Relaxed point defects in Ti4N (Cmmm)

Each is one defect in a periodic cell, named by the atoms that it adds and removes. Nearby atoms may have rearranged, and its site needn't be the most stable one. Unless it was free, the lattice is the bulk crystal's, which may come from another functional.

Ga in place of one Ti atom (GaN12Ti47, net moment 1 μB), relaxed in r2SCAN:
60
Lattice="6.9717 -6.9279 0 0 6.9279 9.0533 -13.9433 13.8558 18.1066" pbc="T T T"
Ti 5.549 -3.489 3.001
Ti 2.043 0.008 3.049
Ti 3.483 -2.057 4.52
N 3.472 0.002 4.522
Ti 0 1.391 4.547
Ti 2.068 0.001 6.049
Ti -1.418 3.457 6.021
N 3.5 0.002 7.549
Ti 0 1.404 7.544
Ti 3.481 2.061 7.547
N 0 3.458 7.535
Ti 0 5.507 7.487
Ti -3.483 4.871 7.551
Ti 4.929 0.008 9.022
Ti -1.417 3.479 9.046
Ti 1.417 3.479 9.046
Ti -4.89 6.924 9.058
Ti 0 1.419 10.562
Ti 3.462 2.07 10.562
N 0 3.473 10.562
Ti -3.471 4.891 10.562
Ti 0 5.503 10.562
N -3.448 6.959 10.562
Ti -1.417 3.479 12.078
Ti 1.417 3.479 12.078
Ti -4.89 6.924 12.067
Ti -2.043 6.936 12.102
Ti -3.483 4.871 13.573
Ti 0 5.507 13.637
N -3.472 6.929 13.575
Ti -6.972 8.332 13.58
Ti -3.49 8.988 13.577
N -6.972 10.386 13.589
Ti -4.904 6.929 15.075
Ti -2.068 6.929 15.103
Ti -8.39 10.385 15.103
Ti -5.553 10.385 15.103
N -3.5 6.929 16.602
Ti -6.972 8.319 16.578
Ti -3.481 8.988 16.6
N -6.972 10.385 16.627
Ti -10.461 11.798 16.604
Ti -6.972 12.447 16.608
Ti -4.929 6.936 18.076
Ti -8.394 10.367 18.124
Ti -5.549 10.367 18.124
Ti -9.054 13.852 18.111
Ga -6.972 8.265 19.615
Ti -3.462 8.998 19.615
N -6.972 10.422 19.615
Ti -10.473 11.819 19.615
Ti -6.972 12.481 19.615
N -10.495 13.887 19.615
Ti -5.549 10.367 21.107
Ti -9.054 13.852 21.12
N -6.972 10.385 22.604
Ti -6.972 12.447 22.623
Ti -10.453 15.916 22.631
Ti -9.039 13.857 24.128
Ti -12.525 17.313 24.127

Ga in place of one N atom (GaN11Ti48, net moment 1.2 μB), relaxed in r2SCAN:
60
Lattice="6.9717 -6.9279 0 0 6.9279 9.0533 -13.9433 13.8558 18.1066" pbc="T T T"
Ti 3.486 -2.359 1.509
Ti 5.563 -3.516 3.021
Ti 1.911 0 3.297
Ti 3.486 -2.051 4.503
N 0 3.464 4.538
N 3.486 0 4.603
Ti -0.012 1.416 4.564
Ti -1.439 3.464 6.036
Ti 2.061 0 6.104
Ti 0.012 1.416 7.507
N 0 3.464 7.533
Ti -0.012 5.512 7.507
N 3.486 0 7.585
Ti 3.486 2.066 7.591
Ti -3.486 4.862 7.591
Ti 1.409 3.412 9.05
Ti -1.409 3.516 9.05
Ti -4.943 6.928 9.069
Ti -2.029 6.928 9.069
Ti -0.087 1.408 10.562
Ti 3.486 1.998 10.562
N 0 3.464 10.562
Ti -3.486 4.93 10.562
Ti 0.087 5.52 10.562
N -3.486 6.928 10.562
Ti 1.409 3.412 12.075
Ti -1.409 3.516 12.075
Ti -4.943 6.928 12.055
Ti -2.029 6.928 12.055
Ti -3.486 4.862 13.534
N -3.486 6.928 13.539
Ti -3.486 8.994 13.534
Ti -0.012 5.512 13.618
Ti -6.959 8.344 13.618
N -6.972 10.392 13.592
Ti -4.91 6.928 15.021
Ti -2.061 6.928 15.021
Ti -8.41 10.392 15.089
Ti -5.533 10.392 15.089
N -3.486 6.928 16.521
Ti -6.984 8.344 16.56
Ti -3.486 8.979 16.622
N -6.972 10.392 16.586
Ti -10.457 11.805 16.622
Ti -6.959 12.439 16.56
Ti -5.061 6.928 17.827
Ti -1.911 6.928 17.827
Ti -8.38 10.34 18.103
Ti -5.563 10.444 18.103
Ti -6.885 8.335 19.615
Ti -3.486 9.287 19.615
N -6.972 10.392 19.615
Ti -7.058 12.448 19.615
Ga -10.457 13.856 19.615
Ti -5.563 10.444 21.128
Ti -8.883 13.856 21.404
Ti -10.457 15.907 22.609
Ti -6.959 12.439 22.671
Ti -12.505 17.32 24.142
Ti -9.033 13.856 24.21

Cr in place of one Ti atom (CrN12Ti47, net moment 1 μB), relaxed in r2SCAN:
60
Lattice="6.9717 -6.9279 0 0 6.9279 9.0533 -13.9433 13.8558 18.1066" pbc="T T T"
Ti 5.549 -3.504 3.006
Ti 2.049 0.037 3.025
Ti 3.485 -2.055 4.522
N 3.478 0.001 4.522
Ti 0 1.394 4.559
Ti 2.068 0 6.039
Ti -1.419 3.457 6.029
N 3.493 0.001 7.549
Ti 0 1.405 7.546
N 0 3.459 7.543
Ti -3.485 4.873 7.549
Ti 0 5.513 7.503
Ti 3.481 2.058 7.551
Ti 4.923 0.037 9.046
Ti 2.072 0.002 9.055
Ti -1.416 3.478 9.052
Ti 1.416 3.478 9.052
Ti 0 1.414 10.562
Ti 3.467 2.062 10.562
N 0 3.483 10.562
Ti -3.483 4.879 10.562
Ti 0 5.55 10.562
N -3.468 6.935 10.562
Ti -1.416 3.478 12.072
Ti 1.416 3.478 12.072
Ti -4.9 6.93 12.07
Ti -2.049 6.965 12.078
Ti -3.485 4.873 13.575
Ti 0 5.513 13.621
N -3.478 6.929 13.576
Ti -6.972 8.333 13.579
Ti -3.491 8.986 13.574
N -6.972 10.387 13.581
Ti -4.903 6.928 15.086
Ti -2.068 6.928 15.092
Ti -8.39 10.385 15.096
Ti -5.553 10.385 15.096
N -3.493 6.929 16.602
Ti -6.972 8.322 16.565
Ti -3.481 8.986 16.604
N -6.972 10.38 16.616
Ti -10.458 11.801 16.603
Ti -6.972 12.441 16.607
Ti -2.072 6.93 18.108
Ti -4.923 6.965 18.1
Ti -8.395 10.352 18.118
Ti -5.549 10.352 18.118
Cr -6.972 8.33 19.615
Ti -3.467 8.99 19.615
N -6.972 10.364 19.615
Ti -10.46 11.807 19.615
Ti -6.972 12.436 19.615
N -10.475 13.863 19.615
Ti -5.549 10.352 21.113
Ti -9.043 13.858 21.123
N -6.972 10.38 22.615
Ti -6.972 12.441 22.623
Ti -10.452 15.914 22.627
Ti -9.04 13.856 24.139
Ti -12.525 17.313 24.135

Cr in place of one N atom (CrN11Ti48), relaxed in r2SCAN:
60
Lattice="6.9717 -6.9279 0 0 6.9279 9.0533 -13.9433 13.8558 18.1066" pbc="T T T"
Ti 5.561 -3.533 3.02
Ti 1.975 0 3.26
Ti 3.486 -2.051 4.51
Ti 0.001 1.421 4.548
N 0 3.464 4.534
N 3.486 0 4.647
Ti -1.434 3.464 6.036
Ti 2.062 0 6.121
Ti -0.001 1.421 7.523
N 0 3.464 7.537
Ti 0.001 5.507 7.523
N 3.486 0 7.598
Ti 3.486 2.064 7.583
Ti -3.486 4.864 7.583
Ti 1.411 3.395 9.051
Ti -1.411 3.533 9.051
Ti -4.947 6.928 9.075
Ti -2.025 6.928 9.075
Ti -0.117 1.415 10.562
Ti 3.486 2.025 10.562
N 0 3.464 10.562
Ti -3.486 4.903 10.562
Ti 0.117 5.513 10.562
N -3.486 6.928 10.562
Ti -4.947 6.928 12.049
Ti -2.025 6.928 12.049
Ti 1.411 3.395 12.073
Ti -1.411 3.533 12.073
Ti -3.486 4.864 13.541
N -3.486 6.928 13.527
Ti -3.486 8.992 13.541
Ti 0.001 5.507 13.602
Ti -6.973 8.349 13.602
N -6.972 10.392 13.587
Ti -4.909 6.928 15.004
Ti -2.062 6.928 15.004
Ti -8.405 10.392 15.089
Ti -5.538 10.392 15.089
N -3.486 6.928 16.477
Ti -6.971 8.349 16.576
Ti -3.486 8.979 16.614
N -6.972 10.392 16.59
Ti -10.457 11.805 16.614
Ti -6.973 12.435 16.576
Ti -4.997 6.928 17.865
Ti -1.975 6.928 17.865
Ti -8.382 10.323 18.104
Ti -5.561 10.461 18.104
Ti -6.855 8.343 19.615
Ti -3.486 9.145 19.615
N -6.972 10.392 19.615
Ti -10.457 11.639 19.615
Ti -7.088 12.441 19.615
Cr -10.457 13.856 19.615
Ti -5.561 10.461 21.127
Ti -8.947 13.856 21.366
Ti -10.457 15.907 22.617
Ti -6.973 12.435 22.655
Ti -12.51 17.32 24.142
Ti -9.034 13.856 24.227
